Relaxed structures from a DFT study of one N2 molecule in amorphous Si4O5N2

They can include metastable forms, forms that only their symmetry keeps from distorting, and reference structures, such as a clean host or a free molecule. Many lattices were held, and may come from another functional. Learned potentials proposed many of the starting structures, and made any amorphous part.

A cell of the film with one added N2 (22 N, 50 O and 40 Si atoms), relaxed in r2SCAN+rVV10:
112
Lattice="11.6007 0.2662 -0.1371 0.2662 11.3805 0.1104 -0.1371 0.1104 11.2703" pbc="T T T"
O 8.354 3.069 0.309
N 5.757 4.025 0.461
O 10.585 6.4 0.525
Si 4.748 7.845 0.475
Si 4.135 3.376 0.617
O 5.858 6.679 0.609
O 3.061 4.582 0.685
O 3.302 7.194 0.795
Si 2.245 5.974 0.852
O 10.117 9.179 1.025
Si 4.371 10.627 1.115
Si 7.155 3.486 1.33
O 4.812 9.116 1.464
N 0.151 0.648 1.583
O 5.235 0.168 1.652
O 2.951 11.083 1.733
N 9.041 11.568 1.656
O 4.08 2.55 2.002
Si 11.103 5.973 1.98
Si 10.232 0.904 2.197
O 10.749 4.391 2.21
Si 9.417 10.011 2.234
N 6.689 2.203 2.323
N 1.235 5.926 2.297
O 8.039 4.44 2.359
Si 1.498 0.103 2.597
Si 5.175 1.492 2.573
Si 7.899 1.118 2.802
N 9.402 2.117 3.02
Si 9.422 3.838 3.001
O 10.173 6.823 2.986
O 10.665 10.763 3.22
N 8.712 9.089 3.455
O 1.84 1.268 3.645
O 1.474 10.123 3.598
O 2.169 3.853 3.801
Si 1.764 5.414 3.885
O 4.621 1.079 4.017
O 6.251 8.65 4.03
N 7.518 11.489 4.002
Si 9.706 7.874 4.104
Si 7.339 9.908 4.317
Si 11.739 10.114 4.335
N 5.843 5.102 4.436
O 9.647 4.401 4.508
O 3.035 6.236 4.493
Si 1.891 2.515 4.679
N 5.795 4.044 4.778
N 11.228 8.544 4.752
N 0.46 5.572 5.057
Si 11.067 4.457 5.287
O 8.925 7.154 5.312
N 0.381 2.718 5.434
O 11.624 11.188 5.52
Si 4.259 1.011 5.558
Si 5.878 8.443 5.615
O 4.299 8.206 5.763
N 3.121 2.281 5.887
Si 3.314 6.955 5.94
Si 0.361 7.074 5.948
N 6.759 9.848 6.017
O 3.639 11.063 6.061
O 1.86 7.549 6.369
O 5.567 0.969 6.524
O 6.596 7.235 6.47
Si 8.185 7.189 6.77
N 10.752 4.295 6.971
O 3.952 5.947 7.04
Si 0.068 2.591 7.145
Si 11.67 11.24 7.132
N 11.035 7.16 7.245
Si 6.737 11.082 7.168
O 11.068 1.398 7.458
Si 2.923 2.519 7.58
O 8.754 8.463 7.635
Si 3.117 10.935 7.597
N 8.631 5.834 7.691
O 10.764 10.049 7.72
O 1.56 10.581 7.7
O 8.235 11.552 7.684
Si 10.334 5.655 7.843
O 6.249 4.622 7.854
O 1.407 2.946 7.974
Si 4.693 5.014 8.14
Si 10.327 8.532 8.082
O 3.9 3.627 8.176
O 3.915 9.73 8.292
N 3.152 1.017 8.373
Si 7.657 4.84 8.648
N 6.331 10.64 8.86
O 8.531 3.506 9.005
Si 7.898 11.222 9.272
O 10.762 5.564 9.397
O 4.673 5.667 9.644
Si 4.901 10.008 9.552
N 10.672 8.296 9.771
O 7.759 1.214 9.99
O 8.828 10.152 10.04
Si 2.961 1.054 10.088
O 7.269 5.562 10.072
Si 8.742 2.464 10.244
O 4.971 8.559 10.277
Si 11.179 6.768 10.391
O 1.359 1.03 10.48
O 10.308 2.002 10.476
O 11.327 10.855 10.63
O 3.573 2.43 10.717
Si 10.216 9.668 10.712
N 4.091 11.03 10.709
Si 5.827 5.574 10.81
O 1.16 6.352 10.836
Si -0.094 0.716 11.098

A cell of the film with one added N2 (22 N, 50 O and 40 Si atoms), relaxed in r2SCAN+rVV10:
112
Lattice="11.6007 0.2662 -0.1371 0.2662 11.3805 0.1104 -0.1371 0.1104 11.2703" pbc="T T T"
O 8.264 2.948 0.285
N 5.721 4.033 0.53
O 10.596 6.385 0.537
Si 4.747 7.861 0.502
O 5.851 6.691 0.644
Si 4.096 3.385 0.69
O 3.064 4.615 0.786
O 3.293 7.229 0.832
Si 2.245 6.001 0.903
O 10.143 9.163 1.056
Si 4.391 10.643 1.135
Si 7.137 3.457 1.346
O 4.83 9.133 1.485
N 0.155 0.612 1.611
O 5.254 0.18 1.677
N 9.042 11.547 1.689
O 2.968 11.087 1.755
Si 11.104 5.965 1.998
O 4.069 2.535 2.058
Si 10.235 0.882 2.227
O 10.766 4.377 2.221
O 8.069 4.424 2.312
N 1.228 5.947 2.337
Si 9.427 9.992 2.26
N 6.686 2.21 2.394
Si 1.505 0.078 2.619
Si 5.175 1.486 2.62
Si 7.898 1.104 2.832
N 9.407 2.104 3.035
Si 9.431 3.824 2.999
O 10.157 6.803 2.998
O 10.666 10.751 3.263
N 8.71 9.068 3.47
O 1.481 10.085 3.6
O 1.829 1.238 3.679
O 2.139 3.833 3.808
Si 1.757 5.399 3.912
O 6.25 8.622 4.02
N 7.509 11.47 4.024
O 4.604 1.05 4.051
Si 9.699 7.852 4.12
Si 7.333 9.885 4.322
Si 11.756 10.086 4.356
O 9.639 4.394 4.506
O 3.039 6.198 4.531
Si 1.875 2.499 4.697
N 11.218 8.523 4.766
N 0.454 5.554 5.083
Si 11.051 4.442 5.299
O 8.929 7.123 5.329
N 0.361 2.7 5.448
Si 4.226 0.989 5.589
Si 5.871 8.412 5.603
O 11.694 11.145 5.557
O 4.288 8.209 5.747
N 3.112 2.285 5.909
Si 3.3 6.966 5.955
Si 0.349 7.058 5.964
N 6.745 9.81 6.016
O 3.576 11.068 6.098
O 1.844 7.564 6.366
O 5.548 0.911 6.533
O 6.591 7.2 6.451
Si 8.177 7.166 6.782
N 10.719 4.273 6.98
O 3.937 6.013 7.096
Si 0.032 2.567 7.154
Si 6.735 11.036 7.169
Si 11.673 11.218 7.169
N 11.033 7.134 7.263
O 11.028 1.375 7.463
Si 2.891 2.539 7.601
O 8.757 8.439 7.642
O 8.261 11.461 7.636
N 8.621 5.829 7.734
O 10.761 10.022 7.733
Si 3.103 10.955 7.65
O 1.552 10.594 7.807
O 6.222 4.688 7.879
Si 10.326 5.634 7.864
O 1.364 2.919 7.993
Si 10.33 8.504 8.102
O 3.817 3.699 8.186
Si 4.664 5.058 8.178
O 3.941 9.761 8.316
N 3.155 1.048 8.409
Si 7.638 4.84 8.685
N 6.375 10.618 8.877
N 5.89 2.233 8.968
O 8.517 3.498 9.03
Si 8 11.103 9.232
O 10.779 5.54 9.412
Si 4.93 10.021 9.577
O 4.651 5.668 9.699
N 10.723 8.276 9.786
O 8.183 1.031 9.927
N 5.807 1.953 10.042
O 8.775 9.939 10.037
Si 2.939 1.063 10.125
O 7.249 5.526 10.127
Si 8.835 2.452 10.249
O 4.968 8.571 10.302
Si 11.203 6.744 10.406
O 1.349 0.939 10.49
O 10.423 2.155 10.557
O 11.199 10.912 10.622
Si 10.204 9.626 10.732
N 4.123 11.06 10.729
O 3.42 2.475 10.797
Si 5.805 5.569 10.865
O 1.18 6.332 10.865
Si -0.104 0.723 11.129

A cell of the film with one added N2 (22 N, 50 O and 40 Si atoms), relaxed in r2SCAN+rVV10:
112
Lattice="11.6007 0.2662 -0.1371 0.2662 11.3805 0.1104 -0.1371 0.1104 11.2703" pbc="T T T"
N 7.824 8.054 0.213
O 8.333 3.159 0.315
N 5.724 4.065 0.436
Si 4.602 7.901 0.439
O 10.529 6.523 0.522
Si 4.108 3.428 0.613
O 5.648 6.68 0.603
O 3.049 4.649 0.707
O 3.14 7.294 0.73
Si 2.173 6.006 0.83
N 7.514 8.95 0.795
O 10.257 9.355 1.028
Si 4.332 10.694 1.093
Si 7.115 3.557 1.324
O 4.678 9.16 1.446
N 8.775 0.29 1.546
N 0.124 0.754 1.56
O 5.219 0.19 1.657
O 2.923 11.211 1.681
O 4.047 2.575 1.981
Si 11.051 6.062 1.968
Si 10.218 1.024 2.2
O 10.678 4.485 2.182
Si 9.451 10.123 2.224
N 6.655 2.266 2.312
N 1.181 5.984 2.281
O 7.971 4.525 2.365
Si 1.47 0.187 2.559
Si 5.153 1.53 2.56
Si 7.883 1.204 2.802
N 9.37 2.222 3.025
Si 9.365 3.939 2.999
O 10.136 6.915 2.983
O 10.661 10.9 3.255
N 8.738 9.202 3.446
O 1.464 10.181 3.524
O 1.799 1.33 3.632
O 2.124 3.918 3.777
Si 1.726 5.48 3.865
O 4.596 1.125 4.008
O 6.262 8.738 3.994
N 7.506 11.583 4.012
Si 9.706 7.979 4.103
Si 7.347 9.997 4.303
Si 11.761 10.197 4.316
O 9.612 4.508 4.501
O 3.007 6.303 4.453
Si 1.85 2.581 4.658
N 11.233 8.631 4.74
N 0.435 5.647 5.048
Si 11.034 4.536 5.277
O 8.91 7.274 5.309
N 0.339 2.792 5.413
Si 4.203 1.05 5.542
O 11.739 11.249 5.523
Si 5.864 8.518 5.573
O 4.283 8.275 5.7
N 3.083 2.339 5.857
Si 3.297 7.026 5.896
Si 0.345 7.149 5.941
N 6.753 9.912 6.003
O 3.553 11.12 6.04
O 6.567 7.301 6.425
O 1.849 7.618 6.351
O 5.499 0.991 6.528
Si 8.152 7.271 6.756
N 10.719 4.363 6.962
O 3.935 6.017 6.991
Si 0.032 2.656 7.124
Si 11.682 11.293 7.135
N 11.006 7.228 7.233
Si 6.715 11.136 7.166
O 11.055 1.453 7.435
Si 2.886 2.579 7.548
O 7.939 0.271 7.552
Si 3.091 10.995 7.597
N 8.582 5.903 7.659
O 8.719 8.523 7.66
O 10.733 10.109 7.661
O 6.211 4.686 7.819
Si 10.282 5.725 7.824
O 1.545 10.619 7.786
O 1.375 3.011 7.948
O 3.867 3.688 8.125
Si 4.655 5.073 8.093
Si 10.302 8.603 8.073
O 3.95 9.81 8.252
N 3.13 1.086 8.351
Si 7.605 4.922 8.63
N 6.354 10.68 8.873
O 8.49 3.6 9.006
Si 7.911 11.319 9.258
O 10.65 5.648 9.392
Si 4.899 10.077 9.542
O 4.597 5.707 9.602
N 10.689 8.389 9.76
O 7.718 1.312 9.981
O 7.179 5.643 10.046
O 8.931 10.313 9.998
Si 2.95 1.141 10.065
Si 8.709 2.557 10.242
O 4.907 8.621 10.265
Si 11.122 6.835 10.379
O 1.355 1.178 10.469
O 10.277 2.088 10.454
O 11.415 10.963 10.566
O 3.572 2.515 10.682
Si 10.298 9.792 10.69
N 4.078 11.109 10.685
Si 5.733 5.614 10.78
O 1.088 6.302 10.803
Si -0.095 0.834 11.074

A cell of the film with one added N2 (22 N, 50 O and 40 Si atoms), relaxed in r2SCAN+rVV10:
112
Lattice="11.6342 0.0814 0.1284 0.0726 10.8882 0.2181 0.1301 0.2292 11.4062" pbc="T T T"
O 5.116 1.815 0.303
N 9.277 4.703 0.322
Si 1.466 6.459 0.338
N 11.405 3.09 0.432
O 6.714 4.885 0.542
O 7.726 2.444 0.578
N 0.688 7.992 0.626
Si 6.641 1.246 0.696
N 9.663 7.401 0.662
N 2.735 2.938 0.985
O 4.361 5.273 1.344
Si 9.147 8.902 1.342
Si 9.524 5.868 1.527
N 1.883 5.896 1.929
O 6.973 0.538 2.122
N 2.927 2.892 2.078
Si 10.902 3.35 2.104
Si 0.231 8.683 2.136
O 10.419 9.526 2.14
O 7.84 8.638 2.243
N 10.907 5.095 2.321
Si 3.503 6.168 2.363
O 4.074 7.743 2.36
O 1.293 9.881 2.476
O 8.293 6.046 2.561
O 9.418 3.005 2.758
O 0.292 2.333 2.856
Si 0.536 5.825 3.017
Si 7.798 7.405 3.296
O 5.453 2.116 3.419
O 3.148 0.413 3.479
N 11.577 7.494 3.456
Si 6.743 1.057 3.659
O 6.31 7.281 3.837
O 3.897 6.049 3.949
Si 4.706 7.506 3.895
Si 1.844 10.458 3.879
Si 4.42 1.124 4.225
O 8.096 1.594 4.386
Si 9.023 2.976 4.353
O 0.871 5.034 4.405
O 8.92 7.752 4.389
Si 0.282 2.028 4.48
N 0.522 0.324 4.701
Si 10.46 7.531 4.801
O 1.844 9.14 4.848
O 4.4 8.738 4.875
N 5.801 10.945 4.86
O 7.958 4.073 4.962
O 1.608 2.735 5.094
N 10.593 3.151 5.187
O 3.926 1.766 5.598
O 10.784 8.915 5.574
Si 11.411 4.692 5.717
O 10.555 6.114 5.665
Si 0.535 9.617 5.719
O 3.706 4.333 5.828
Si 5.265 9.7 5.863
Si 2.923 2.935 5.99
O 5.152 6.639 6.135
O 7.675 6.395 6.18
Si 7.617 4.787 6.391
O 6.495 8.856 6.52
Si 4.62 5.248 6.779
Si 6.501 7.274 6.826
O 0.477 4.335 7.073
O 4.262 10.243 7.069
O 0.91 9.068 7.186
N 6.114 4.458 7.294
O 8.913 4.466 7.284
O 2.537 2.786 7.542
O 3.678 5.822 7.968
O 9.635 2.29 8.33
Si 1.356 3.606 8.284
O 6.528 7.017 8.427
O 11.327 11.016 8.431
Si 3.788 10.121 8.624
Si 9.17 3.786 8.701
Si 0.582 9.608 8.658
Si 10.083 0.904 9.002
O 5.601 2.441 9.016
Si 6.106 3.985 8.994
O 8.829 10.901 9.13
O 0.68 2.487 9.231
N 2.124 9.98 9.236
N 4.589 8.765 9.273
O 10.461 4.459 9.419
O 2.052 4.571 9.402
Si 3.392 5.491 9.526
N 3.93 0.511 9.623
N 7.738 4.026 9.63
Si 6.1 8.039 9.609
O 11.289 8.685 9.723
O 7.398 8.943 9.784
N 4.947 4.869 10.032
Si 5.275 1.356 10.178
Si 7.941 10.338 10.339
O 10.62 1.116 10.532
N 2.922 6.791 10.638
N 6.687 0.486 10.683
Si 0.337 1.898 10.712
Si 2.661 10.714 10.709
Si 3.983 8.178 10.794
N 0.212 6.069 10.881
Si 10.922 4.716 10.952
N 5.527 7.399 11.103
Si 11.201 7.775 11.085
O 1.53 0.855 11.182
Si 7.966 4.154 11.34
Si 5.451 5.724 11.472
O 3.304 9.455 11.59
O 8.939 10.147 11.58

A cell of the film with one added N2 (22 N, 50 O and 40 Si atoms), relaxed in r2SCAN+rVV10:
112
Lattice="11.6342 0.0814 0.1284 0.0726 10.8882 0.2181 0.1301 0.2292 11.4062" pbc="T T T"
O 5.031 1.785 0.303
N 9.287 4.691 0.332
Si 1.459 6.454 0.345
N 11.447 3.11 0.431
O 6.736 4.974 0.528
O 7.632 2.506 0.64
N 0.686 7.987 0.641
Si 6.579 1.277 0.688
N 9.655 7.405 0.665
O 4.341 5.201 1.322
Si 9.132 8.898 1.367
Si 9.533 5.866 1.529
N 1.878 5.862 1.925
O 6.912 0.519 2.086
Si 10.945 3.361 2.103
Si 0.228 8.68 2.147
O 10.411 9.514 2.16
N 10.914 5.102 2.325
Si 3.503 6.106 2.35
O 4.084 7.678 2.327
O 7.833 8.617 2.275
O 1.283 9.888 2.473
O 8.311 6.027 2.575
O 9.464 2.985 2.746
O 0.357 2.37 2.854
Si 0.541 5.822 3.026
Si 7.803 7.376 3.315
O 5.43 2.121 3.418
O 3.113 0.468 3.466
N 11.589 7.491 3.471
Si 6.714 1.047 3.62
O 6.311 7.225 3.837
O 3.9 6.005 3.936
Si 4.71 7.461 3.866
Si 1.829 10.481 3.87
Si 4.404 1.123 4.224
O 8.084 1.587 4.309
Si 9.028 2.965 4.33
O 0.873 5.03 4.415
O 8.923 7.734 4.407
Si 0.297 2.042 4.475
N 0.505 0.336 4.692
Si 10.467 7.528 4.813
O 4.393 8.706 4.824
O 1.849 9.168 4.847
N 5.775 10.923 4.819
O 7.966 4.058 4.955
O 1.625 2.73 5.107
N 10.597 3.148 5.181
O 3.94 1.751 5.618
O 10.786 8.921 5.571
Si 11.411 4.689 5.725
O 10.563 6.115 5.683
Si 0.534 9.63 5.718
O 3.717 4.32 5.836
Si 5.247 9.666 5.823
Si 2.936 2.923 6.008
O 5.149 6.637 6.14
O 7.681 6.373 6.188
Si 7.621 4.762 6.392
O 6.491 8.836 6.472
Si 4.618 5.248 6.784
Si 6.507 7.264 6.822
N 7.32 1.663 6.948
O 4.225 10.186 7.025
O 0.482 4.33 7.079
O 0.905 9.073 7.184
N 6.819 0.728 7.277
O 8.91 4.42 7.289
N 6.114 4.471 7.303
O 2.543 2.782 7.558
O 3.66 5.82 7.962
Si 1.362 3.608 8.291
O 9.64 2.273 8.432
O 6.55 7.041 8.429
O 11.367 11.039 8.441
Si 3.784 10.094 8.594
Si 9.165 3.781 8.725
Si 0.589 9.609 8.661
O 5.51 2.516 9.042
Si 6.096 4.025 9.006
Si 10.138 0.889 9.066
O 0.672 2.496 9.234
N 2.13 9.971 9.239
O 8.924 10.835 9.197
N 4.571 8.739 9.256
O 10.455 4.481 9.418
O 2.06 4.567 9.418
Si 3.388 5.509 9.528
N 3.95 0.49 9.574
N 7.727 4.027 9.646
Si 6.09 8.05 9.615
O 11.291 8.695 9.732
O 7.36 8.987 9.807
N 4.952 4.919 10.029
Si 5.247 1.379 10.158
Si 7.938 10.363 10.367
N 6.707 0.576 10.634
O 10.7 1.074 10.591
N 2.912 6.8 10.643
Si 0.389 1.912 10.731
Si 2.691 10.727 10.692
Si 3.971 8.187 10.794
N 0.206 6.077 10.88
Si 10.928 4.72 10.95
N 5.514 7.426 11.12
Si 11.198 7.783 11.092
O 1.62 0.914 11.185
Si 7.951 4.185 11.357
Si 5.443 5.751 11.477
O 3.314 9.473 11.59
O 8.882 10.172 11.648

A cell of the film with one added N2 (22 N, 50 O and 40 Si atoms), relaxed in r2SCAN+rVV10:
112
Lattice="11.6342 0.0814 0.1284 0.0726 10.8882 0.2181 0.1301 0.2292 11.4062" pbc="T T T"
O 5.052 1.85 0.25
N 9.292 4.695 0.321
Si 1.467 6.454 0.336
N 11.472 3.131 0.429
O 6.729 4.93 0.535
O 7.671 2.475 0.593
N 0.695 7.988 0.638
Si 6.572 1.286 0.674
N 9.661 7.409 0.676
O 4.34 5.181 1.316
Si 9.139 8.895 1.395
Si 9.538 5.863 1.525
N 1.888 5.86 1.915
O 6.866 0.554 2.09
Si 10.96 3.368 2.095
Si 0.239 8.67 2.149
O 10.423 9.506 2.183
N 10.921 5.105 2.321
Si 3.514 6.099 2.342
O 4.105 7.668 2.316
O 7.835 8.611 2.294
O 1.298 9.872 2.472
O 8.308 6.016 2.563
O 9.471 2.998 2.719
O 0.361 2.367 2.849
Si 0.556 5.814 3.019
Si 7.807 7.359 3.32
O 5.367 2.15 3.421
O 3.101 0.466 3.46
N 11.606 7.479 3.467
Si 6.667 1.1 3.615
O 6.316 7.207 3.846
O 3.897 6.008 3.934
Si 4.716 7.46 3.863
Si 1.826 10.472 3.87
Si 4.373 1.13 4.234
O 8.022 1.686 4.272
Si 9.021 3.012 4.298
O 0.885 5.019 4.406
O 8.937 7.712 4.403
Si 0.281 2.03 4.468
N 0.494 0.326 4.677
Si 10.482 7.501 4.803
O 4.409 8.718 4.81
N 5.766 10.957 4.832
O 7.981 4.123 4.929
O 1.855 9.169 4.86
O 1.594 2.724 5.128
N 10.586 3.149 5.161
O 3.896 1.731 5.633
O 10.81 8.876 5.574
Si 11.42 4.672 5.713
O 10.566 6.09 5.672
Si 0.529 9.629 5.717
O 3.714 4.309 5.825
Si 5.249 9.683 5.819
Si 2.916 2.922 6.015
O 5.149 6.631 6.133
O 7.694 6.397 6.209
Si 7.631 4.786 6.382
N 9.253 10.994 6.387
O 6.479 8.837 6.473
N 8.202 10.991 6.748
Si 4.621 5.236 6.771
Si 6.497 7.268 6.826
O 4.241 10.191 7.037
O 0.476 4.322 7.075
O 0.892 9.112 7.195
O 8.912 4.399 7.27
N 6.124 4.464 7.28
O 2.544 2.794 7.57
O 3.668 5.807 7.955
Si 1.353 3.611 8.295
O 9.627 2.271 8.44
O 6.54 7.037 8.43
O 11.364 11.055 8.508
Si 3.791 10.097 8.603
Si 9.17 3.785 8.717
Si 0.588 9.622 8.682
O 5.606 2.455 8.974
Si 6.113 3.998 8.979
Si 10.127 0.906 9.117
O 0.672 2.493 9.239
N 4.595 8.755 9.274
N 2.138 9.958 9.251
O 8.908 10.863 9.269
O 10.464 4.483 9.408
O 2.05 4.576 9.416
Si 3.394 5.497 9.52
N 3.942 0.507 9.571
N 7.736 4.048 9.632
Si 6.105 8.04 9.626
O 11.287 8.698 9.739
O 7.394 8.953 9.834
N 4.953 4.875 10.014
Si 5.261 1.376 10.133
Si 7.929 10.342 10.414
O 10.689 1.108 10.636
N 2.922 6.794 10.635
N 6.665 0.521 10.669
Si 0.4 1.921 10.743
Si 2.698 10.725 10.7
Si 3.985 8.18 10.799
Si 10.935 4.727 10.941
N 0.209 6.085 10.874
N 5.519 7.391 11.113
Si 11.2 7.787 11.098
O 1.623 0.91 11.191
Si 7.963 4.175 11.343
Si 5.444 5.713 11.466
O 3.333 9.472 11.595
O 8.877 10.181 11.695

A cell of the film with one added N2 (22 N, 50 O and 40 Si atoms), relaxed in r2SCAN+rVV10:
112
Lattice="11.6342 0.0814 0.1284 0.0726 10.8882 0.2181 0.1301 0.2292 11.4062" pbc="T T T"
O 5.149 1.817 0.273
N 9.32 4.704 0.276
Si 1.492 6.351 0.339
N 11.437 3.047 0.405
O 6.762 4.967 0.476
O 7.754 2.535 0.59
Si 6.704 1.32 0.671
N 9.716 7.381 0.653
N 0.747 7.889 0.652
O 4.368 5.109 1.297
N 5.615 9.477 1.275
Si 9.216 8.874 1.359
Si 9.572 5.84 1.5
N 1.91 5.739 1.914
N 4.954 10.019 1.986
O 7.099 0.635 2.099
Si 10.956 3.304 2.084
Si 0.308 8.618 2.142
O 10.511 9.486 2.129
N 10.931 5.048 2.308
O 7.945 8.611 2.306
Si 3.534 5.985 2.355
O 4.043 7.569 2.353
O 8.332 5.998 2.523
O 1.373 9.819 2.471
O 9.482 2.929 2.746
O 0.377 2.322 2.834
Si 0.57 5.749 3.009
Si 7.854 7.336 3.299
O 5.475 2.104 3.409
O 3.123 0.478 3.512
N 11.645 7.429 3.463
Si 6.781 1.062 3.641
O 6.346 7.203 3.787
O 3.987 5.882 3.932
Si 4.736 7.378 3.873
Si 1.872 10.443 3.875
Si 4.454 1.104 4.218
Si 9.07 2.943 4.339
O 8.116 1.583 4.413
O 0.91 4.965 4.398
O 8.972 7.639 4.405
Si 0.328 1.992 4.456
N 0.52 0.285 4.672
Si 10.519 7.468 4.803
O 4.446 8.663 4.802
N 5.832 10.902 4.798
O 8.014 4.069 4.917
O 1.896 9.135 4.859
O 1.669 2.661 5.082
N 10.639 3.109 5.172
O 10.818 8.875 5.54
O 4.021 1.742 5.617
Si 11.455 4.636 5.714
O 10.622 6.067 5.689
Si 0.56 9.584 5.705
Si 5.299 9.642 5.792
O 3.702 4.291 5.855
Si 2.967 2.867 5.999
O 5.183 6.605 6.114
O 7.715 6.356 6.187
Si 7.654 4.746 6.361
O 6.533 8.812 6.461
Si 4.644 5.215 6.762
Si 6.536 7.241 6.813
O 4.307 10.19 7.01
O 0.526 4.266 7.061
O 8.941 4.372 7.247
O 0.919 9.006 7.168
N 6.144 4.431 7.258
O 2.56 2.679 7.541
O 3.702 5.796 7.95
Si 1.387 3.522 8.266
O 9.602 2.204 8.369
O 6.575 7.014 8.418
O 11.368 10.99 8.386
Si 0.625 9.588 8.629
Si 3.834 10.086 8.57
Si 9.184 3.724 8.682
Si 10.124 0.825 9.002
O 5.609 2.42 8.953
Si 6.131 3.957 8.953
O 8.925 10.745 9.135
O 0.675 2.425 9.204
N 4.561 8.685 9.208
N 2.167 10.019 9.161
O 10.483 4.395 9.384
O 2.093 4.476 9.383
Si 3.411 5.422 9.496
N 4.032 0.438 9.612
N 7.754 4.015 9.595
Si 6.081 8.006 9.603
O 11.372 8.676 9.743
O 7.32 8.966 9.852
N 4.97 4.812 9.994
Si 5.341 1.355 10.146
Si 7.979 10.324 10.359
O 10.685 1.021 10.529
N 6.822 0.605 10.627
N 2.915 6.698 10.606
Si 0.376 1.847 10.698
Si 3.935 8.102 10.721
Si 2.712 10.696 10.655
N 0.238 6.015 10.85
Si 10.949 4.669 10.913
N 5.471 7.342 11.067
Si 11.262 7.736 11.084
O 1.616 0.856 11.156
Si 7.993 4.206 11.294
Si 5.442 5.673 11.434
O 3.24 9.371 11.505
O 8.941 10.123 11.626

A cell of the film with one added N2 (22 N, 50 O and 40 Si atoms), relaxed in r2SCAN+rVV10:
112
Lattice="11.6342 0.0814 0.1284 0.0726 10.8882 0.2181 0.1301 0.2292 11.4062" pbc="T T T"
O 3.124 9.237 0.238
O 5.031 1.83 0.366
N 9.249 4.703 0.389
Si 1.429 6.429 0.416
N 11.4 3.101 0.496
O 6.694 4.949 0.589
O 7.638 2.493 0.68
N 9.638 7.406 0.741
N 0.673 7.963 0.729
Si 6.564 1.285 0.775
O 4.31 5.197 1.389
Si 9.12 8.904 1.425
Si 9.497 5.868 1.595
N 1.849 5.835 1.995
O 6.905 0.557 2.188
Si 10.903 3.352 2.169
Si 0.213 8.675 2.22
O 10.402 9.522 2.213
O 7.817 8.639 2.332
N 10.874 5.094 2.393
Si 3.473 6.104 2.417
O 4.036 7.686 2.387
O 8.267 6.039 2.63
O 1.269 9.879 2.557
O 9.424 2.973 2.822
O 0.32 2.368 2.923
Si 0.508 5.812 3.09
Si 7.771 7.394 3.37
O 3.098 0.471 3.538
O 5.409 2.142 3.51
N 11.564 7.484 3.534
Si 6.697 1.071 3.727
O 6.276 7.261 3.89
Si 4.673 7.483 3.924
Si 1.813 10.484 3.95
O 3.878 6.018 4.001
Si 4.381 1.138 4.304
O 8.06 1.594 4.443
Si 9.003 2.967 4.412
Si 0.265 2.044 4.544
O 0.842 5.031 4.483
O 8.893 7.736 4.466
N 0.484 0.342 4.765
Si 10.438 7.532 4.868
O 4.371 8.73 4.889
O 1.834 9.179 4.939
N 5.756 10.948 4.917
O 7.936 4.062 5.022
O 1.587 2.738 5.175
N 10.569 3.155 5.253
O 10.764 8.937 5.599
O 3.897 1.756 5.692
O 10.531 6.12 5.744
Si 11.381 4.694 5.791
Si 0.503 9.636 5.788
O 3.675 4.328 5.89
Si 5.221 9.687 5.899
Si 2.897 2.931 6.074
O 7.603 6.376 6.219
O 5.087 6.646 6.205
Si 7.573 4.773 6.447
O 6.454 8.848 6.555
Si 4.575 5.247 6.846
Si 6.445 7.271 6.879
O 0.445 4.338 7.149
O 4.22 10.219 7.111
O 0.838 9.065 7.26
N 6.072 4.459 7.356
O 8.867 4.465 7.353
O 2.513 2.795 7.625
N 9.301 7.792 7.924
O 3.62 5.806 8.032
O 9.566 2.275 8.399
Si 1.321 3.604 8.359
O 6.474 7.032 8.484
O 11.285 11.034 8.489
Si 0.552 9.64 8.729
Si 3.754 10.122 8.672
Si 9.126 3.778 8.77
N 9.462 7.1 8.778
Si 10.042 0.902 9.079
O 5.563 2.451 9.074
Si 6.069 3.992 9.056
O 8.802 10.876 9.221
O 0.643 2.473 9.286
N 4.521 8.752 9.328
N 2.095 10.018 9.281
O 10.432 4.414 9.491
O 2.015 4.556 9.492
Si 3.351 5.486 9.595
N 3.915 0.508 9.671
N 7.698 4.033 9.699
Si 6.034 8.044 9.675
O 11.304 8.755 9.861
O 7.306 8.977 9.873
N 4.912 4.872 10.088
Si 5.235 1.374 10.24
Si 7.89 10.354 10.432
O 10.595 1.118 10.605
N 2.876 6.78 10.708
N 6.656 0.532 10.759
Si 0.313 1.904 10.777
Si 2.64 10.736 10.76
N 0.172 6.072 10.939
Si 3.922 8.178 10.858
Si 10.888 4.715 11.014
O 1.526 0.886 11.246
N 5.463 7.401 11.17
Si 11.183 7.785 11.176
Si 7.924 4.181 11.408
Si 5.403 5.724 11.532
O 8.888 10.148 11.671
